Relaxed point defects in In4PSbAs2 (P-42m)

Each is one defect in a periodic cell, named by the atoms that it adds and removes. Nearby atoms may have rearranged, and its site needn't be the most stable one. Unless it was free, the lattice is the bulk crystal's, which may come from another functional.

One P vacancy (As12In24P5Sb6, charge +1), relaxed in r2SCAN:
47
Lattice="-6.1745 -6.1745 6.1671 -6.1745 6.1745 6.1671 -6.1745 0 -12.3341" pbc="T T T"
In -8.06 -1.827 -10.29
In -7.787 1.571 -7.625
Sb -9.534 3.357 -6.275
Sb -9.277 -3.127 -6.224
P -6.264 0.077 -6.143
In -10.881 1.526 -4.67
In -7.669 -1.483 -4.613
In -4.696 1.516 -4.635
In -10.508 -4.324 -4.086
As -3.059 0.005 -3.191
As -6.164 -3.078 -3.086
As -9.29 0.027 -3.143
As -12.448 -3.015 -2.981
As -12.333 3.028 -2.977
In -4.705 -1.379 -1.645
In -7.646 1.46 -1.615
In -10.864 -1.402 -1.539
In -13.82 1.326 -1.542
In -10.964 4.767 -1.481
Sb -9.221 -3.092 -0.056
Sb -9.302 3.061 -0.062
P -6.175 0.018 -0.039
P -12.34 -0.024 0.07
In -13.865 -1.519 1.541
In -7.634 -1.464 1.531
In -4.655 1.509 1.453
In -7.66 4.654 1.479
In -10.858 1.477 1.59
As -6.14 -3.116 2.994
As -6.13 3.1 2.985
As -12.351 -3.086 3.063
As -9.22 -0.003 3.081
As -15.367 -0.058 3.216
As -3.218 0.058 3.202
In -7.256 -5.089 4.453
In -7.549 1.476 4.523
In -10.747 -1.582 4.583
In -4.842 -1.501 4.645
In -13.677 1.431 4.669
Sb -9.001 -3.343 5.991
Sb -9.19 3.158 6.024
P -12.219 -0.086 6.161
P -6.216 0.014 6.189
In -10.774 1.512 7.634
In -7.704 -1.522 7.652
As -9.265 -0.023 9.183
In -11.276 -1.071 10.648

One P vacancy (As12In24P5Sb6, charge +3), relaxed in r2SCAN:
47
Lattice="-6.1745 -6.1745 6.1671 -6.1745 6.1745 6.1671 -6.1745 0 -12.3341" pbc="T T T"
In -8.035 -1.853 -10.273
In -7.675 1.475 -7.638
Sb -9.29 -3.131 -6.217
P -6.228 -0.015 -6.158
Sb -9.293 3.146 -6.083
In -13.746 -1.459 -4.662
In -4.778 1.486 -4.663
In -7.677 -1.493 -4.607
In -10.904 1.449 -4.599
In -10.505 -4.326 -4.084
As -3.154 -0.056 -3.214
As -6.183 -3.082 -3.089
As -9.281 -0.005 -3.11
As -12.42 -3.012 -2.96
As -12.301 3.022 -2.968
In -4.76 -1.434 -1.601
In -7.679 1.499 -1.63
In -10.848 -1.412 -1.504
In -13.76 1.375 -1.47
In -10.895 4.723 -1.478
P -6.231 0.005 -0.093
Sb -9.261 -3.105 -0.003
Sb -9.261 3.066 -0.002
P -12.291 0.006 0.08
In -7.673 -1.41 1.496
In -4.761 1.368 1.462
In -7.624 4.725 1.469
In -13.76 -1.432 1.59
In -10.844 1.497 1.624
As -6.104 -3.014 2.953
As -6.22 3.019 2.956
As -12.341 -3.082 3.081
As -9.241 -0.005 3.103
As -15.366 -0.056 3.206
As -3.177 0.06 3.173
In -8.017 -4.327 4.079
In -10.846 -1.493 4.599
In -7.618 1.45 4.59
In -4.778 -1.463 4.653
In -13.745 1.487 4.657
P -12.292 -0.012 6.149
Sb -9.226 3.148 6.074
Sb -9.236 -3.132 6.209
P -6.174 0.031 6.162
In -10.846 1.478 7.632
As -9.17 0.064 9.154
In -10.484 -1.855 10.262

One P vacancy (As12In24P5Sb6, charge -1), relaxed in r2SCAN:
47
Lattice="-6.1745 -6.1745 6.1671 -6.1745 6.1745 6.1671 -6.1745 0 -12.3341" pbc="T T T"
In -7.278 -1.059 -10.585
As -9.298 -0.006 -9.151
In -7.84 1.625 -7.644
P -6.333 -0.004 -6.171
Sb -9.559 3.384 -6.237
Sb -9.519 -3.355 -6.02
In -13.807 -1.543 -4.669
In -4.775 1.447 -4.661
In -7.767 -1.585 -4.62
In -10.93 1.558 -4.615
In -11.275 -5.081 -4.407
As -3.081 -0.007 -3.208
As -6.161 -3.085 -3.066
As -9.297 0.023 -3.141
As -12.403 -3.076 -3.006
As -12.396 3.086 -2.991
In -4.617 -1.465 -1.594
In -10.884 -1.438 -1.565
In -7.634 1.439 -1.604
In -13.908 1.452 -1.531
In -10.907 4.69 -1.488
Sb -9.259 -3.087 -0.005
P -12.38 -0.008 0.029
P -6.143 -0.008 -0.04
Sb -9.261 3.032 -0.003
In -4.617 1.454 1.523
In -7.612 4.685 1.483
In -13.902 -1.465 1.588
In -7.634 -1.439 1.559
In -10.89 1.441 1.595
As -6.111 -3.08 2.994
As -6.128 3.082 2.987
As -12.36 -3.087 3.058
As -9.226 0.021 3.13
As -15.439 -0.005 3.195
In -7.252 -5.076 4.392
In -10.755 -1.587 4.611
In -7.595 1.554 4.609
In -4.711 -1.544 4.665
In -13.746 1.446 4.652
Sb -9.002 -3.352 6.011
P -12.188 -0.007 6.163
P -6.174 0.008 6.163
Sb -8.961 3.385 6.23
In -10.681 1.617 7.633
As -9.226 -0.008 9.142
In -11.254 -1.053 10.583

One P vacancy (As12In24P5Sb6, charge -3), relaxed in r2SCAN:
47
Lattice="-6.1745 -6.1745 6.1671 -6.1745 6.1745 6.1671 -6.1745 0 -12.3341" pbc="T T T"
In -7.464 -0.866 -10.938
In -7.729 1.56 -7.764
Sb -9.396 3.259 -6.282
P -6.26 -0.008 -6.214
Sb -9.403 -3.252 -6.082
In -11.077 -5.278 -4.771
In -7.724 -1.524 -4.655
In -4.743 1.436 -4.659
In -13.772 -1.542 -4.635
In -10.909 1.58 -4.636
As -12.26 -3.202 -3.183
As -12.439 3.222 -3.18
As -6.195 -3.1 -3.085
As -15.341 -0.012 -3.142
As -9.295 0.027 -3.133
As -3.142 -0.02 -3.144
In -10.915 -1.488 -1.622
In -4.673 -1.506 -1.571
In -7.638 1.433 -1.578
In -13.823 1.544 -1.611
In -10.896 4.682 -1.591
Sb -9.259 -3.061 -0.003
P -12.364 -0.001 -0.02
P -6.155 0.001 0.009
Sb -9.259 3.063 -0.006
In -13.849 -1.505 1.563
In -7.6 -1.488 1.618
In -10.884 1.438 1.566
In -4.701 1.553 1.602
In -7.625 4.682 1.583
As -12.327 -3.102 3.074
As -15.378 -0.018 3.135
As -9.228 0.026 3.12
As -3.18 -0.001 3.136
As -6.254 -3.21 3.173
As -6.089 3.218 3.175
In -10.803 -1.522 4.643
In -4.745 -1.544 4.623
In -7.619 1.575 4.629
In -13.776 1.437 4.651
In -7.449 -5.282 4.772
Sb -9.118 -3.243 6.066
P -12.263 -0.005 6.206
P -6.173 0.013 6.16
Sb -9.129 3.258 6.275
In -10.788 1.552 7.76
In -11.065 -0.861 10.937

One P vacancy (As12In24P5Sb6, charge +2, atomic moments summing to 0.4 μB), relaxed in r2SCAN:
47
Lattice="-6.1745 -6.1745 6.1671 -6.1745 6.1745 6.1671 -6.1745 0 -12.3341" pbc="T T T"
In -8.047 -1.834 -10.298
In -7.721 1.522 -7.638
Sb -9.28 -3.121 -6.221
Sb -9.398 3.238 -6.171
P -6.24 0.039 -6.143
In -13.824 -1.5 -4.673
In -7.67 -1.484 -4.61
In -10.896 1.484 -4.63
In -4.734 1.52 -4.634
In -10.517 -4.318 -4.096
As -3.119 -0.024 -3.199
As -6.184 -3.083 -3.085
As -9.286 0.011 -3.127
As -6.183 3.092 -3.085
As -12.435 -3.006 -2.969
As -12.319 3.033 -2.981
In -4.744 -1.405 -1.629
In -7.663 1.468 -1.613
In -10.855 -1.405 -1.521
In -13.78 1.364 -1.5
In -10.939 4.755 -1.487
P -6.204 0.005 -0.05
Sb -9.242 -3.097 -0.029
Sb -9.294 3.064 -0.047
P -12.318 -0.009 0.077
In -7.668 -1.443 1.53
In -4.698 1.448 1.456
In -7.673 4.7 1.465
In -13.815 -1.467 1.576
In -10.857 1.496 1.607
As -6.221 3.039 2.944
As -6.121 -3.055 2.983
As -9.244 -0.002 3.094
As -15.376 -0.046 3.208
As -3.187 0.066 3.181
In -7.53 -4.815 4.358
In -10.794 -1.547 4.589
In -4.795 -1.471 4.64
In -7.594 1.448 4.569
In -13.713 1.45 4.669
Sb -9.212 3.161 6.037
Sb -9.114 -3.243 6.083
P -12.255 -0.056 6.161
P -6.193 0.016 6.178
In -10.832 1.527 7.619
As -9.198 0.069 9.137
In -10.842 -1.498 10.418

One P vacancy (As12In24P5Sb6, charge -2, atomic moments summing to 0.5 μB), relaxed in r2SCAN:
47
Lattice="-6.1745 -6.1745 6.1671 -6.1745 6.1745 6.1671 -6.1745 0 -12.3341" pbc="T T T"
In -7.348 -0.987 -10.735
As -9.323 -0.004 -9.177
In -7.799 1.594 -7.692
P -6.307 -0.009 -6.19
Sb -9.491 3.327 -6.246
Sb -9.473 -3.305 -6.048
In -4.765 1.439 -4.662
In -11.203 -5.142 -4.55
In -7.751 -1.563 -4.633
In -13.794 -1.536 -4.649
In -10.928 1.562 -4.614
As -3.102 -0.008 -3.183
As -12.348 -3.124 -3.071
As -9.3 0.019 -3.131
As -12.425 3.143 -3.067
As -6.172 3.08 -3.102
In -10.902 -1.458 -1.577
In -4.635 -1.48 -1.594
In -7.639 1.437 -1.595
In -13.873 1.487 -1.553
In -10.908 4.686 -1.532
Sb -9.26 -3.078 -0.003
P -12.376 -0.005 0.018
P -6.145 -0.004 -0.028
Sb -9.261 3.045 -0.003
In -4.651 1.491 1.546
In -7.612 4.684 1.524
In -13.885 -1.481 1.587
In -7.615 -1.459 1.572
In -10.884 1.439 1.587
As -6.168 -3.132 3.061
As -9.221 0.018 3.12
As -12.35 3.082 3.094
As -6.101 3.139 3.061
As -15.418 -0.007 3.171
In -7.321 -5.146 4.544
In -10.771 -1.563 4.625
In -4.727 -1.537 4.64
In -7.597 1.559 4.608
In -13.758 1.439 4.654
Sb -9.048 -3.304 6.036
P -12.215 -0.008 6.179
P -6.174 0.01 6.162
Sb -9.031 3.326 6.239
In -10.721 1.589 7.684
As -9.198 -0.007 9.167
In -11.18 -0.984 10.729

One P vacancy (As12In24P5Sb6, charge -4, atomic moments summing to 0.5 μB), relaxed in r2SCAN:
47
Lattice="-6.1745 -6.1745 6.1671 -6.1745 6.1745 6.1671 -6.1745 0 -12.3341" pbc="T T T"
In -7.359 -0.988 -11.058
In -7.701 1.528 -7.794
Sb -9.354 3.191 -6.277
P -6.203 0.005 -6.227
Sb -9.38 -3.188 -6.087
In -11.171 -5.167 -4.864
In -7.683 -1.496 -4.672
In -13.819 -1.483 -4.6
In -4.706 1.426 -4.634
In -10.895 1.55 -4.622
As -12.281 -3.141 -3.173
As -12.436 3.16 -3.157
As -6.197 -3.098 -3.086
As -15.427 -0.045 -3.054
As -9.272 0.012 -3.112
As -3.092 0.022 -3.072
In -10.929 -1.475 -1.604
In -4.66 -1.515 -1.578
In -7.631 1.444 -1.573
In -13.848 1.521 -1.592
In -10.883 4.682 -1.628
Sb -9.259 -3.053 -0.003
P -12.375 -0.002 0.002
P -6.146 -0.004 -0.014
Sb -9.26 3.075 -0.006
In -13.862 -1.513 1.568
In -7.588 -1.475 1.599
In -10.89 1.446 1.563
In -4.675 1.524 1.581
In -7.637 4.68 1.62
As -3.095 -0.038 3.049
As -12.326 -3.098 3.077
As -15.428 0.025 3.062
As -9.25 0.01 3.101
As -6.089 3.155 3.148
As -6.237 -3.147 3.165
In -4.702 -1.485 4.591
In -13.814 1.427 4.628
In -7.629 1.546 4.612
In -10.842 -1.494 4.665
In -7.354 -5.172 4.865
Sb -9.142 -3.183 6.075
P -12.318 0.009 6.221
P -6.173 0.012 6.161
Sb -9.17 3.188 6.263
In -10.815 1.526 7.791
In -11.173 -0.987 11.052

One interstitial In atom (As12In25P6Sb6, charge +1), relaxed in r2SCAN:
49
Lattice="-6.1745 -6.1745 6.1671 -6.1745 6.1745 6.1671 -6.1745 0 -12.3341" pbc="T T T"
As -9.244 -0.013 -9.257
In -7.634 1.55 -7.823
P -6.042 0.18 -6.328
Sb -9.294 -3.045 -6.158
Sb -9.226 3.081 -6.143
In -11.08 -4.893 -4.858
In -7.454 -1.276 -4.834
In -13.775 -1.441 -4.616
In -10.862 1.449 -4.598
In -4.678 1.536 -4.604
In -13.888 4.623 -4.619
In -9.262 -3.096 -3.086
As -12.258 -3.049 -3.125
As -9.259 -0.071 -3.087
As -3.128 -0.033 -3.13
As -12.333 3.095 -3.097
As -6.189 3.093 -3.071
As -6.264 -3.049 -3.049
As -15.393 -0.034 -3.038
In -4.745 -1.446 -1.555
In -7.661 1.448 -1.569
In -13.84 1.534 -1.565
In -10.842 4.739 -1.624
In -11.06 -1.278 -1.341
Sb -9.223 -3.045 -0.012
P -6.168 0.03 -0.001
Sb -9.292 3.083 -0.024
P -12.472 0.178 0.153
In -13.846 -1.435 1.618
In -7.603 -1.427 1.569
In -4.682 1.448 1.555
In -7.66 4.607 1.615
In -10.885 1.55 1.651
As -6.175 -3.1 3.084
As -9.277 -0.013 3.087
As -15.434 0.105 3.08
As -6.174 2.998 3.084
In -7.683 -4.747 4.529
In -10.806 -1.555 4.617
In -4.742 -1.428 4.597
In -7.667 1.449 4.612
In -4.683 4.602 4.552
In -13.616 1.281 4.853
P -6.317 5.977 5.993
Sb -9.337 3.035 6.143
Sb -9.185 -3.137 6.195
P -6.177 0.032 6.164
P -12.202 -0.196 6.336
In -10.84 1.427 7.808

One interstitial In atom (As12In25P6Sb6, charge +3), relaxed in r2SCAN:
49
Lattice="-6.1745 -6.1745 6.1671 -6.1745 6.1745 6.1671 -6.1745 0 -12.3341" pbc="T T T"
In -7.687 -1.471 -10.813
In -7.675 1.46 -7.735
Sb -9.342 -3.02 -6.255
P -6.178 0.041 -6.17
Sb -9.293 3.082 -6.209
P -12.364 0.009 -6.148
In -11.022 -4.697 -4.619
In -13.833 -1.479 -4.629
In -7.665 -1.355 -4.601
In -10.866 1.464 -4.637
In -4.684 1.451 -4.585
As -12.34 3.112 -3.16
As -12.401 -3.078 -3.07
As -9.274 0.049 -3.061
As -3.06 -0.002 -3.105
As -6.102 3.037 -3.026
In -13.832 1.486 -1.724
In -10.839 -1.515 -1.643
In -4.613 -1.347 -1.474
In -7.609 1.454 -1.547
In -11.004 4.637 -1.492
Sb -9.292 -3.052 0.042
P -6.178 0.009 0.03
P -0.036 -0.013 -0.024
Sb -9.202 3.139 -0.048
P -12.348 0.017 0.052
In -13.901 1.552 1.542
In -13.781 -1.687 1.592
In -7.61 -1.483 1.57
In -10.649 1.463 1.579
In -4.699 1.491 1.57
In -7.608 4.688 1.601
As -6.18 -3.119 3.081
As -15.407 -0.03 3.095
As -9.192 -0.044 3.125
As -3.079 0.001 3.062
As -12.313 3.053 3.101
As -6.158 3.078 3.098
In -4.848 -1.333 4.468
In -7.663 -4.693 4.609
In -10.857 -1.457 4.624
In -7.62 1.485 4.603
In -13.801 1.451 4.798
Sb -9.266 -3.093 6.166
P -12.309 -0.036 6.221
Sb -9.28 3.048 6.151
In -10.865 1.466 7.751
As -9.273 -0.039 9.232
In -10.904 -1.45 10.763

One interstitial In atom (As12In25P6Sb6, charge -1), loosely relaxed in r2SCAN:
49
Lattice="-6.1745 -6.1745 6.1671 -6.1745 6.1745 6.1671 -6.1745 0 -12.3341" pbc="T T T"
As -9.222 -0.049 -9.278
In -7.563 1.525 -7.862
P -6.074 0.136 -6.28
P -12.286 0.061 -6.197
Sb -9.193 3.083 -6.169
Sb -9.549 -3.306 -6.091
In -7.595 -1.469 -5.009
In -4.651 1.532 -4.654
In -13.72 -1.381 -4.639
In -10.826 1.474 -4.567
In -11.674 -5.431 -4.141
In -9.443 -3.241 -3.161
As -3.092 -0.038 -3.207
As -6.286 -3.017 -3.077
As -9.194 -0.093 -3.147
As -15.357 -0.016 -3.072
As -12.346 3.111 -3.106
As -12.267 -2.813 -2.976
In -10.846 4.794 -1.652
In -4.728 -1.442 -1.637
In -7.622 1.43 -1.635
In -13.859 1.576 -1.536
In -10.986 -1.091 -1.342
Sb -9.234 -3.007 -0.068
Sb -9.283 3.057 -0.081
P -6.132 0.021 -0.044
P -12.435 0.266 0.188
In -7.581 -1.447 1.521
In -4.642 1.418 1.524
In -7.623 4.588 1.533
In -13.785 -1.416 1.591
In -10.841 1.599 1.71
As -6.145 -3.084 3.039
As -6.138 2.981 3.017
As -12.303 -3.086 3.067
As -9.225 -0.025 3.078
As -15.253 0.084 3.177
In -7.635 -4.77 4.451
In -10.751 -1.578 4.613
In -4.678 -1.463 4.612
In -7.615 1.45 4.582
In -13.534 1.352 4.863
P -6.253 5.979 5.851
Sb -9.328 3.037 6.084
Sb -9.102 -3.158 6.182
P -12.14 -0.184 6.314
In -7.661 4.648 7.604
In -10.8 1.434 7.797
In -10.818 -1.577 10.655

One interstitial In atom (As12In25P6Sb6, charge -3), loosely relaxed in r2SCAN:
49
Lattice="-6.1745 -6.1745 6.1671 -6.1745 6.1745 6.1671 -6.1745 0 -12.3341" pbc="T T T"
In -7.664 1.645 -8.119
P -6.078 0.314 -6.677
Sb -9.207 -3.123 -6.196
Sb -9.208 2.978 -6.197
P -12.259 6.069 -6.188
In -7.809 -0.8 -5.203
In -10.745 -4.918 -4.593
In -10.946 1.428 -4.634
In -4.803 1.089 -4.373
As -5.642 -1.641 -3.983
As -12.221 -3.039 -3.342
As -12.386 3.065 -3.161
In -8.186 -3.014 -3.123
As -9.366 -0.036 -3.082
As -6.221 2.987 -3.069
As -15.327 -0.142 -3
As -2.962 -0.14 -2.816
In -10.809 4.663 -1.665
In -5.101 -1.666 -1.452
In -10.904 -1.643 -1.465
In -13.7 1.391 -1.542
In -7.816 1.529 -1.499
P -12.274 -0.046 0.024
P -6.362 -0.025 0.045
Sb -9.32 -3.448 0.061
Sb -9.563 2.933 0.175
In -7.825 -1.595 1.525
In -13.806 -1.486 1.55
In -4.759 1.374 1.492
In -7.8 4.578 1.612
In -11.453 1.56 2.109
As -6.114 -3.14 2.976
As -3.106 -0.058 2.97
As -6.193 2.967 3.044
As -9.34 -0.068 3.053
As -15.226 0.019 3.211
In -4.692 -1.548 4.533
In -7.656 1.328 4.506
In -7.441 -4.78 4.551
In -10.836 -1.618 4.602
In -4.707 4.538 4.581
In -12.907 1.662 4.969
Sb -9.185 -3.256 6.117
P -6.158 -0.044 6.078
Sb -9.313 2.957 6.07
P -12.182 -0.328 6.421
In -7.647 -1.49 7.6
In -7.692 4.623 7.603
In -10.735 1.3 7.82

One interstitial In atom (As12In25P6Sb6, charge +2, atomic moments summing to 0.6 μB), relaxed in r2SCAN:
49
Lattice="-6.1745 -6.1745 6.1671 -6.1745 6.1745 6.1671 -6.1745 0 -12.3341" pbc="T T T"
In -7.713 -1.539 -10.779
As -9.252 -0.015 -9.25
In -7.658 1.522 -7.792
P -6.071 0.131 -6.296
Sb -9.294 -3.063 -6.163
Sb -9.242 3.085 -6.141
In -11.068 -4.875 -4.817
In -7.485 -1.302 -4.789
In -13.788 -1.435 -4.621
In -10.882 1.451 -4.613
In -4.694 1.51 -4.593
As -12.284 -3.06 -3.109
In -9.264 -3.104 -3.082
As -6.237 -3.062 -3.059
As -9.261 -0.052 -3.085
As -3.118 -0.024 -3.125
As -12.34 3.092 -3.101
As -6.181 3.091 -3.07
As -15.402 -0.024 -3.046
In -4.73 -1.438 -1.55
In -7.639 1.449 -1.557
In -13.827 1.51 -1.578
In -10.858 4.713 -1.61
In -11.036 -1.299 -1.379
Sb -9.225 -3.061 -0.009
P -6.159 0.028 0.002
Sb -9.275 3.085 -0.027
P -12.448 0.134 0.125
In -13.834 -1.457 1.607
In -7.592 -1.422 1.565
In -10.861 1.523 1.623
In -4.687 1.459 1.57
In -7.658 4.63 1.604
As -6.173 -3.097 3.083
As -9.267 -0.016 3.079
As -15.435 0.084 3.082
As -6.173 3.029 3.084
In -7.685 -4.72 4.54
In -10.806 -1.542 4.608
In -4.751 -1.424 4.599
In -7.659 1.458 4.595
In -4.685 4.629 4.562
In -13.625 1.299 4.813
P -6.301 6.021 6.03
Sb -9.315 3.047 6.132
Sb -9.203 -3.127 6.201
P -6.186 0.028 6.16
P -12.218 -0.155 6.3
In -10.836 1.454 7.793

One interstitial In atom (As12In25P6Sb6, charge -2, atomic moments summing to 0.5 μB), loosely relaxed in r2SCAN:
49
Lattice="-6.1745 -6.1745 6.1671 -6.1745 6.1745 6.1671 -6.1745 0 -12.3341" pbc="T T T"
In -7.611 1.641 -8.048
P -5.938 0.349 -6.607
Sb -9.248 2.944 -6.189
Sb -9.228 -3.07 -6.102
In -7.685 -0.754 -5.175
In -13.792 -1.479 -4.652
In -10.859 -4.864 -4.627
In -10.948 1.413 -4.569
In -4.615 1.45 -4.617
As -5.739 -2.068 -3.88
As -12.18 -2.979 -3.218
In -8.288 -2.924 -3.106
As -9.305 -0.044 -3.06
As -2.982 0.002 -3.057
As -12.448 3.039 -3.119
As -6.167 3.03 -3.112
As -15.412 -0.11 -3.033
In -4.782 -1.346 -1.589
In -10.85 4.552 -1.58
In -13.836 1.423 -1.531
In -7.709 1.521 -1.538
In -10.889 -1.486 -1.337
Sb -9.035 -3.287 -0.108
P -6.217 0.029 0.011
P -12.417 0.034 0.098
Sb -9.513 2.805 0.154
In -13.871 -1.531 1.543
In -7.64 -1.527 1.534
In -4.726 1.418 1.574
In -7.8 4.493 1.561
In -11.431 1.404 2.176
As -6.096 -3.142 3.046
As -3.081 -0.055 3.045
As -15.427 -0.12 3.139
As -9.271 -0.095 3.054
As -6.216 2.979 3.098
In -13.27 1.023 4.52
In -7.503 -4.766 4.564
In -10.761 -1.646 4.609
In -4.697 -1.517 4.609
In -7.678 1.358 4.565
In -4.721 4.56 4.602
Sb -9.411 2.977 6.048
P -6.182 -0.021 6.131
P -6.182 6.036 6.136
Sb -9.156 -3.243 6.191
P -12.222 -0.394 6.374
In -7.758 4.587 7.628
In -10.857 1.304 7.762

One interstitial In atom (As12In25P6Sb6, charge -4, atomic moments summing to 0.5 μB), loosely relaxed in r2SCAN:
49
Lattice="-6.1745 -6.1745 6.1671 -6.1745 6.1745 6.1671 -6.1745 0 -12.3341" pbc="T T T"
In -7.586 1.643 -8.136
P -5.814 0.436 -6.778
Sb -9.186 -3.171 -6.151
Sb -9.195 2.934 -6.194
P -12.269 6.04 -6.155
In -7.906 -0.504 -5.526
In -10.726 -4.95 -4.585
In -10.903 1.362 -4.59
In -4.798 1.094 -4.294
As -5.771 -1.524 -4.083
As -12.171 -3.007 -3.35
In -8.161 -2.71 -3.305
As -12.361 3.019 -3.132
As -15.35 -0.154 -3.031
As -9.375 -0.097 -2.967
As -6.247 2.967 -3.007
As -2.978 -0.207 -2.779
In -10.757 4.629 -1.674
In -5.213 -1.809 -1.513
In -13.724 1.344 -1.532
In -10.913 -1.628 -1.383
In -7.815 1.473 -1.415
Sb -9.349 -3.451 0.124
P -12.313 -0.068 0.065
P -6.318 -0.073 0.069
Sb -9.557 2.926 0.213
In -4.733 1.344 1.509
In -7.8 -1.616 1.558
In -13.814 -1.53 1.57
In -7.778 4.589 1.614
In -11.453 1.582 2.107
As -6.104 -3.163 3.023
As -3.073 -0.077 2.999
As -6.174 2.959 3.043
As -9.333 -0.073 3.068
As -15.196 -0.003 3.203
In -7.654 1.335 4.525
In -7.462 -4.82 4.567
In -10.864 -1.59 4.623
In -4.651 -1.57 4.581
In -4.694 4.531 4.601
In -13.11 1.703 4.794
Sb -9.196 -3.253 6.119
P -6.135 -0.048 6.083
Sb -9.317 2.96 6.08
P -12.271 -0.242 6.346
In -7.631 -1.5 7.595
In -7.679 4.577 7.636
In -10.775 1.296 7.784

One interstitial Sb atom (As12In24P6Sb7, charge +1), relaxed in r2SCAN:
49
Lattice="-6.1745 -6.1745 6.1671 -6.1745 6.1745 6.1671 -6.1745 0 -12.3341" pbc="T T T"
As -9.177 0.078 -9.327
In -7.599 1.514 -7.736
P -6.114 0.038 -6.207
Sb -9.27 3.091 -6.179
Sb -9.259 -2.984 -6.07
Sb -11.946 -3.302 -5.028
In -7.601 -1.33 -4.576
In -4.608 1.447 -4.625
In -10.942 1.544 -4.6
In -13.875 4.63 -4.628
As -6.174 -3.001 -3.104
As -3.012 0.027 -3.08
As -9.227 0.149 -3.115
As -12.444 3.069 -3.023
As -12.713 -2.455 -2.706
In -4.661 -1.44 -1.607
In -7.578 1.523 -1.564
In -10.742 -1.233 -1.484
In -13.875 1.415 -1.476
In -10.907 4.604 -1.51
Sb -9.252 -3.065 -0.051
P -6.163 -0.029 -0.063
Sb -9.24 3.056 0.027
P -12.321 0.077 0.087
In -16.833 0.533 1.377
In -4.673 1.42 1.434
In -13.649 -1.606 1.518
In -7.679 -1.409 1.537
In -7.645 4.756 1.506
In -10.88 1.536 1.636
As -6.201 2.989 2.866
As -12.221 -3.14 3.084
As -6.214 -2.964 3.105
As -9.27 0.036 3.08
As -15.233 -0.283 3.184
In -4.671 4.463 4.338
In -13.802 1.524 4.536
In -7.618 1.522 4.532
In -7.547 -4.695 4.638
In -10.848 -1.442 4.597
In -4.625 -1.371 4.551
P -6.196 5.775 5.901
P -12.368 0.04 6.113
P -6.174 0.095 6.122
Sb -9.295 3.056 6.114
Sb -9.213 -3.037 6.18
In -7.912 -1.044 7.706
In -11.049 1.616 7.678
As -9.501 0.218 9.305

One interstitial Sb atom (As12In24P6Sb7, charge +3), relaxed in r2SCAN:
49
Lattice="-6.1745 -6.1745 6.1671 -6.1745 6.1745 6.1671 -6.1745 0 -12.3341" pbc="T T T"
As -9.235 -0.024 -9.244
In -7.644 1.528 -7.799
P -6.041 0.162 -6.312
Sb -9.282 -3.045 -6.172
Sb -9.23 3.079 -6.129
In -11.089 -4.898 -4.883
In -7.443 -1.27 -4.846
In -13.783 -1.412 -4.633
In -10.887 1.43 -4.626
In -4.697 1.515 -4.576
As -12.247 -3.053 -3.125
Sb -9.256 -3.098 -3.082
As -9.258 -0.1 -3.087
As -3.121 -0.036 -3.135
As -12.328 3.092 -3.114
As -6.194 3.092 -3.058
As -6.28 -3.057 -3.047
As -15.4 -0.033 -3.033
In -13.819 1.512 -1.592
In -10.864 4.724 -1.621
In -4.742 -1.417 -1.538
In -7.636 1.431 -1.543
In -11.069 -1.277 -1.329
Sb -9.231 -3.045 0.007
P -6.151 0.043 0.016
Sb -9.289 3.085 -0.043
P -12.471 0.157 0.136
In -13.826 -1.451 1.611
In -7.575 -1.403 1.575
In -10.876 1.528 1.622
In -4.671 1.458 1.584
In -7.66 4.603 1.609
As -6.174 -3.097 3.084
As -9.288 -0.023 3.073
As -15.433 0.126 3.079
As -6.173 3.012 3.086
In -7.693 -4.722 4.528
In -10.8 -1.555 4.622
In -4.767 -1.408 4.594
In -7.678 1.458 4.584
In -4.686 4.604 4.562
In -13.607 1.267 4.881
P -6.32 5.997 6.003
P -6.196 0.043 6.146
Sb -9.336 3.042 6.118
Sb -9.187 -3.134 6.215
P -12.2 -0.182 6.332
In -7.721 4.623 7.71
In -10.829 1.454 7.807

One interstitial Sb atom (As12In24P6Sb7, charge -1), loosely relaxed in r2SCAN:
49
Lattice="-6.1745 -6.1745 6.1671 -6.1745 6.1745 6.1671 -6.1745 0 -12.3341" pbc="T T T"
In -7.673 1.616 -7.958
In -10.811 -1.523 -7.653
P -6.189 0.254 -6.417
Sb -9.298 3.036 -6.214
Sb -9.134 -3.071 -6.043
In -7.707 -0.962 -4.733
In -10.79 -4.85 -4.629
In -10.999 1.515 -4.634
In -4.68 1.468 -4.639
As -5.527 -1.945 -3.741
As -12.342 -3.122 -3.36
As -15.442 -0.047 -3.052
As -9.387 0.136 -3.067
As -6.213 3.021 -3.099
As -12.522 3.053 -3.131
As -3.034 0.13 -2.992
In -10.841 -1.679 -1.804
In -11.078 4.605 -1.562
In -13.809 1.387 -1.517
In -7.767 1.583 -1.489
In -4.805 -1.202 -1.427
P -12.325 -0.324 -0.237
Sb -9.212 -3.126 -0.06
P -6.302 0.124 0.118
Sb -9.464 3.058 0.13
In -10.793 0.946 1.419
In -13.836 -1.542 1.523
In -1.583 -1.48 1.485
In -7.594 -1.567 1.583
In -4.747 1.482 1.641
In -7.778 4.627 1.72
Sb -13.065 2.042 2.495
As -6.064 -3.091 3.089
As -9.212 -0.216 3.149
As -3.126 -0.017 3.072
As -6.233 3.047 3.148
As -15.515 -0.236 3.151
In -7.54 -4.634 4.615
In -10.937 -1.596 4.639
In -7.718 1.439 4.593
In -4.746 4.668 4.602
In -13.871 1.089 4.885
P -6.206 0.008 6.114
Sb -9.411 3.076 6.082
P -6.18 6.136 6.146
Sb -9.272 -3.152 6.197
P -12.328 -0.239 6.368
In -7.683 -1.418 7.651
In -10.862 1.395 7.76
